Relaxed structures from a DFT study of these cases:
- C in place of one Pd atom in the top plane of the Pd(111) surface
- C in place of one Pd atom 2.3 Å below the Pd(111) surface
- C in place of one Pd atom 4.5 Å below the Pd(111) surface

They can include metastable forms, forms that only their symmetry keeps from distorting, and reference structures, such as a clean host or a free molecule. Many lattices were held, and may come from another functional. Learned potentials proposed many of the starting structures, and made any amorphous part.

A slab (1 C and 53 Pd atoms), relaxed in rev-vdW-DF2 with the first 18 atoms held:
54
Lattice="8.2915 0 0 -4.1457 7.1806 0 0 0 24.8" pbc="T T F"
Pd 0 1.596 5.5
Pd 2.764 1.596 5.5
Pd 5.528 1.596 5.5
Pd -1.382 3.989 5.5
Pd 1.382 3.989 5.5
Pd 4.146 3.989 5.5
Pd -2.764 6.383 5.5
Pd 0 6.383 5.5
Pd 2.764 6.383 5.5
Pd 1.382 0.798 7.757
Pd 4.146 0.798 7.757
Pd 6.91 0.798 7.757
Pd 0 3.191 7.757
Pd 2.764 3.191 7.757
Pd 5.528 3.191 7.757
Pd -1.382 5.585 7.757
Pd 1.382 5.585 7.757
Pd 4.146 5.585 7.757
Pd 0 -0.001 10.001
Pd 2.765 0.001 9.992
Pd 5.526 0.001 9.992
Pd 1.384 2.394 10.01
Pd 4.145 2.391 10.009
Pd 6.907 2.395 10.01
Pd -2.763 4.785 10.006
Pd 0 4.785 9.997
Pd 2.762 4.785 10.006
Pd -2.757 6.385 12.246
Pd 0.001 6.382 12.236
Pd 2.758 6.385 12.246
Pd 0.001 1.595 12.254
Pd 2.767 1.599 12.269
Pd 5.526 1.599 12.269
Pd -1.386 3.989 12.272
Pd 1.388 3.989 12.272
Pd 4.146 3.983 12.261
Pd 1.387 0.813 14.502
Pd 4.147 0.795 14.517
Pd 6.908 0.813 14.502
Pd 0.002 3.191 14.506
Pd -1.367 5.598 14.506
Pd 1.37 5.598 14.507
Pd 4.147 5.637 14.506
Pd 2.774 3.167 14.596
Pd 5.52 3.167 14.596
C 4.147 4.081 15.74
Pd 2.778 0.045 16.745
Pd 5.518 0.045 16.745
Pd 0.002 0.048 16.771
Pd -1.359 2.394 16.784
Pd 1.364 2.394 16.785
Pd 0.002 4.801 16.761
Pd -2.727 4.814 16.888
Pd 2.731 4.814 16.889

A slab (1 C and 53 Pd atoms), relaxed in rev-vdW-DF2 with the first 18 atoms held:
54
Lattice="8.2915 0 0 -4.1457 7.1806 0 0 0 24.8" pbc="T T F"
Pd 0 1.596 5.5
Pd 2.764 1.596 5.5
Pd 5.528 1.596 5.5
Pd -1.382 3.989 5.5
Pd 1.382 3.989 5.5
Pd 4.146 3.989 5.5
Pd -2.764 6.383 5.5
Pd 0 6.383 5.5
Pd 2.764 6.383 5.5
Pd 1.382 0.798 7.757
Pd 4.146 0.798 7.757
Pd 6.91 0.798 7.757
Pd 0 3.191 7.757
Pd 2.764 3.191 7.757
Pd 5.528 3.191 7.757
Pd -1.382 5.585 7.757
Pd 1.382 5.585 7.757
Pd 4.146 5.585 7.757
Pd 0.001 0.004 9.999
Pd 2.77 0.004 10.012
Pd 5.526 0.002 10.012
Pd -1.377 2.396 10.008
Pd 1.387 2.394 10.001
Pd 4.147 2.392 10.012
Pd -2.76 4.786 9.999
Pd 0.003 4.792 10.001
Pd 2.763 4.787 9.984
Pd 1.387 3.992 12.24
Pd 4.146 3.986 12.24
Pd -2.759 6.386 12.239
Pd 2.761 6.385 12.24
Pd 0.006 1.595 12.259
Pd 2.792 1.583 12.286
Pd 5.514 1.588 12.273
Pd -1.379 3.995 12.259
Pd 0.003 6.414 12.286
Pd 1.428 0.794 14.477
Pd 6.88 0.788 14.516
Pd 0.004 3.193 14.503
Pd 2.763 3.166 14.473
Pd 5.505 3.171 14.516
Pd -1.362 5.627 14.477
Pd 1.359 5.597 14.473
Pd 4.149 5.586 14.462
C 5.655 1.669 15.809
Pd 1.377 2.375 16.737
Pd -2.774 4.803 16.743
Pd -0.019 4.791 16.736
Pd 2.755 4.782 16.709
Pd -4.137 7.164 16.743
Pd -1.413 7.163 16.709
Pd 4.079 2.37 16.777
Pd 1.328 7.134 16.777
Pd -1.324 2.427 17.016

A slab (1 C and 53 Pd atoms), relaxed in rev-vdW-DF2 with the first 18 atoms held:
54
Lattice="8.2915 0 0 -4.1457 7.1806 0 0 0 24.8" pbc="T T F"
Pd 0 1.596 5.5
Pd 2.764 1.596 5.5
Pd 5.528 1.596 5.5
Pd -1.382 3.989 5.5
Pd 1.382 3.989 5.5
Pd 4.146 3.989 5.5
Pd -2.764 6.383 5.5
Pd 0 6.383 5.5
Pd 2.764 6.383 5.5
Pd 1.382 0.798 7.757
Pd 4.146 0.798 7.757
Pd 6.91 0.798 7.757
Pd 0 3.191 7.757
Pd 2.764 3.191 7.757
Pd 5.528 3.191 7.757
Pd -1.382 5.585 7.757
Pd 1.382 5.585 7.757
Pd 4.146 5.585 7.757
Pd -1.381 2.39 10.02
Pd 1.38 2.391 10.02
Pd 4.145 2.385 9.993
Pd -2.751 4.789 9.995
Pd 0 4.779 10.003
Pd 2.751 4.789 9.995
Pd -1.381 7.174 10.012
Pd 1.38 7.174 10.012
Pd 4.145 7.179 10.015
Pd 4.145 4.048 12.222
Pd -0.001 1.592 12.292
Pd 2.759 1.552 12.301
Pd 5.531 1.552 12.301
Pd -1.37 3.996 12.282
Pd 1.369 3.996 12.282
Pd -2.758 6.387 12.273
Pd -0.001 6.374 12.281
Pd 2.757 6.387 12.273
C 4.145 2.465 13.387
Pd 1.387 0.797 14.537
Pd 6.901 0.798 14.537
Pd -0.001 3.197 14.545
Pd -1.36 5.633 14.511
Pd 1.358 5.633 14.511
Pd 4.144 5.615 14.531
Pd 2.755 3.161 14.591
Pd 5.535 3.162 14.591
Pd 2.795 0.052 16.69
Pd 5.494 0.052 16.69
Pd -0.001 0.032 16.794
Pd -1.377 2.416 16.832
Pd 1.375 2.416 16.832
Pd 4.145 2.419 16.818
Pd -2.758 4.833 16.793
Pd -0.001 4.819 16.778
Pd 2.756 4.834 16.792

A slab (1 C and 53 Pd atoms), relaxed in rev-vdW-DF2 with the first 18 atoms held:
54
Lattice="8.2915 0 0 -4.1457 7.1806 0 0 0 24.8" pbc="T T F"
Pd 0 1.596 5.5
Pd 2.764 1.596 5.5
Pd 5.528 1.596 5.5
Pd -1.382 3.989 5.5
Pd 1.382 3.989 5.5
Pd 4.146 3.989 5.5
Pd -2.764 6.383 5.5
Pd 0 6.383 5.5
Pd 2.764 6.383 5.5
Pd 1.382 0.798 7.757
Pd 4.146 0.798 7.757
Pd 6.91 0.798 7.757
Pd 0 3.191 7.757
Pd 2.764 3.191 7.757
Pd 5.528 3.191 7.757
Pd -1.382 5.585 7.757
Pd 1.382 5.585 7.757
Pd 4.146 5.585 7.757
Pd 2.764 0 9.989
Pd 5.531 0.002 10.007
Pd 8.287 0.002 10.007
Pd -1.382 2.394 9.991
Pd 1.378 2.396 10.007
Pd 4.149 2.396 10.007
Pd 0 4.783 10.007
Pd 2.763 4.787 10.014
Pd 5.527 4.783 10.007
Pd -0.016 1.605 12.266
Pd 2.764 1.629 12.27
Pd 5.543 1.605 12.266
Pd -1.382 3.971 12.267
Pd 1.383 3.99 12.277
Pd 4.144 3.991 12.277
Pd -2.792 6.367 12.27
Pd 0.029 6.367 12.27
Pd 2.764 6.382 12.277
C 2.765 0.001 13.484
Pd 6.91 0.795 14.527
Pd 0.004 3.194 14.527
Pd 5.524 3.195 14.527
Pd 1.355 0.815 14.64
Pd 4.173 0.815 14.64
Pd 2.764 3.212 14.553
Pd -1.381 5.554 14.64
Pd 1.399 5.577 14.553
Pd 4.129 5.576 14.553
Pd -1.381 2.395 16.791
Pd 1.384 2.406 16.822
Pd 4.146 2.406 16.822
Pd 0.012 4.783 16.821
Pd 2.765 4.788 16.813
Pd 5.518 4.784 16.822
Pd 1.392 7.175 16.822
Pd 4.137 7.175 16.822

A slab (1 C and 53 Pd atoms), relaxed in rev-vdW-DF2 with the first 18 atoms held:
54
Lattice="8.2915 0 0 -4.1457 7.1806 0 0 0 24.8" pbc="T T F"
Pd 0 1.596 5.5
Pd 2.764 1.596 5.5
Pd 5.528 1.596 5.5
Pd -1.382 3.989 5.5
Pd 1.382 3.989 5.5
Pd 4.146 3.989 5.5
Pd -2.764 6.383 5.5
Pd 0 6.383 5.5
Pd 2.764 6.383 5.5
Pd 1.382 0.798 7.757
Pd 4.146 0.798 7.757
Pd 6.91 0.798 7.757
Pd 0 3.191 7.757
Pd 2.764 3.191 7.757
Pd 5.528 3.191 7.757
Pd -1.382 5.585 7.757
Pd 1.382 5.585 7.757
Pd 4.146 5.585 7.757
Pd 8.279 0 10.003
Pd 1.376 2.404 10.003
Pd 4.154 2.391 9.989
Pd 6.906 2.396 9.995
Pd -2.757 4.782 9.989
Pd 0.002 4.813 10.039
Pd 2.76 4.79 10.007
Pd -1.366 7.172 9.996
Pd 1.361 7.166 10.039
Pd 2.793 1.592 12.216
Pd 5.535 1.571 12.24
Pd -1.357 3.995 12.239
Pd 4.151 3.986 12.244
Pd -2.746 6.36 12.216
Pd -0.011 1.602 12.252
Pd 1.361 4.031 12.261
Pd 2.718 6.38 12.261
C 2.726 0.022 13.418
Pd 4.202 0.771 14.489
Pd 6.924 0.782 14.503
Pd 0.021 3.188 14.503
Pd 2.777 3.202 14.506
Pd 5.545 3.181 14.484
Pd -1.33 5.55 14.489
Pd 1.404 5.572 14.492
Pd 4.143 5.568 14.506
Pd 1.355 0.814 14.583
Pd -1.355 2.379 16.756
Pd 1.41 2.394 16.815
Pd 4.172 2.383 16.763
Pd -2.74 4.771 16.763
Pd 0.034 4.773 16.773
Pd 2.797 4.769 16.783
Pd -4.131 7.157 16.815
Pd -1.349 7.163 16.81
Pd 1.412 7.16 16.773

A slab (1 C and 53 Pd atoms), relaxed in rev-vdW-DF2 with the first 18 atoms held:
54
Lattice="8.2915 0 0 -4.1457 7.1806 0 0 0 24.8" pbc="T T F"
Pd 0 1.596 5.5
Pd 2.764 1.596 5.5
Pd 5.528 1.596 5.5
Pd -1.382 3.989 5.5
Pd 1.382 3.989 5.5
Pd 4.146 3.989 5.5
Pd -2.764 6.383 5.5
Pd 0 6.383 5.5
Pd 2.764 6.383 5.5
Pd 1.382 0.798 7.757
Pd 4.146 0.798 7.757
Pd 6.91 0.798 7.757
Pd 0 3.191 7.757
Pd 2.764 3.191 7.757
Pd 5.528 3.191 7.757
Pd -1.382 5.585 7.757
Pd 1.382 5.585 7.757
Pd 4.146 5.585 7.757
Pd -1.366 2.405 10.02
Pd 1.367 2.405 10.02
Pd 4.146 2.452 9.982
Pd -2.758 4.796 10.022
Pd 0 4.783 10.026
Pd 2.759 4.795 10.023
Pd -1.39 7.14 10.044
Pd 1.39 7.14 10.044
Pd 4.146 7.177 10.03
C 4.146 0.854 11.133
Pd 0.001 1.607 12.286
Pd 2.751 1.583 12.327
Pd 5.542 1.582 12.327
Pd -1.354 4.044 12.27
Pd 1.355 4.044 12.27
Pd 4.146 4.022 12.287
Pd -2.753 6.384 12.296
Pd 2.754 6.384 12.297
Pd 1.374 0.809 14.55
Pd 4.146 0.797 14.545
Pd 6.918 0.809 14.55
Pd 0 3.212 14.515
Pd 2.756 3.223 14.528
Pd 5.536 3.223 14.527
Pd -1.354 5.622 14.473
Pd 1.355 5.622 14.474
Pd 4.146 5.61 14.54
Pd 0.001 4.815 16.747
Pd 0 0.015 16.828
Pd 2.764 0.015 16.782
Pd 5.528 0.015 16.783
Pd -1.381 2.418 16.791
Pd 1.381 2.418 16.791
Pd 4.146 2.43 16.789
Pd -2.766 4.812 16.787
Pd 2.767 4.812 16.787

A slab (1 C and 53 Pd atoms), relaxed in rev-vdW-DF2 with the first 18 atoms held:
54
Lattice="8.2915 0 0 -4.1457 7.1806 0 0 0 24.8" pbc="T T F"
Pd 0 1.596 5.5
Pd 2.764 1.596 5.5
Pd 5.528 1.596 5.5
Pd -1.382 3.989 5.5
Pd 1.382 3.989 5.5
Pd 4.146 3.989 5.5
Pd -2.764 6.383 5.5
Pd 0 6.383 5.5
Pd 2.764 6.383 5.5
Pd 1.382 0.798 7.757
Pd 4.146 0.798 7.757
Pd 6.91 0.798 7.757
Pd 0 3.191 7.757
Pd 2.764 3.191 7.757
Pd 5.528 3.191 7.757
Pd -1.382 5.585 7.757
Pd 1.382 5.585 7.757
Pd 4.146 5.585 7.757
Pd 2.764 0.038 10.012
Pd 5.544 0.009 10.02
Pd 8.275 0.01 10.02
Pd 1.382 2.393 10.029
Pd 4.145 2.393 10.029
Pd 6.909 2.374 10.02
Pd 0.033 4.768 10.012
Pd 2.764 4.787 10.029
Pd 5.494 4.768 10.012
C -1.382 5.585 11.206
Pd 0.003 1.598 12.305
Pd 2.764 1.617 12.312
Pd 5.524 1.598 12.305
Pd 1.4 3.98 12.312
Pd 4.128 3.98 12.312
Pd 2.764 6.379 12.305
Pd -1.382 3.96 12.373
Pd -2.789 6.398 12.372
Pd 0.025 6.398 12.373
Pd 1.399 0.777 14.559
Pd 4.129 0.778 14.559
Pd 6.91 0.8 14.551
Pd -0.011 3.219 14.559
Pd 2.764 3.193 14.559
Pd 5.539 3.219 14.56
Pd 1.355 5.584 14.559
Pd 4.174 5.584 14.559
Pd -2.734 4.808 16.724
Pd -0.026 4.807 16.724
Pd -1.38 7.154 16.725
Pd 0.002 0.005 16.808
Pd 5.53 0.005 16.808
Pd -1.38 2.398 16.809
Pd 1.387 2.4 16.813
Pd 4.145 2.4 16.813
Pd 2.766 4.788 16.813
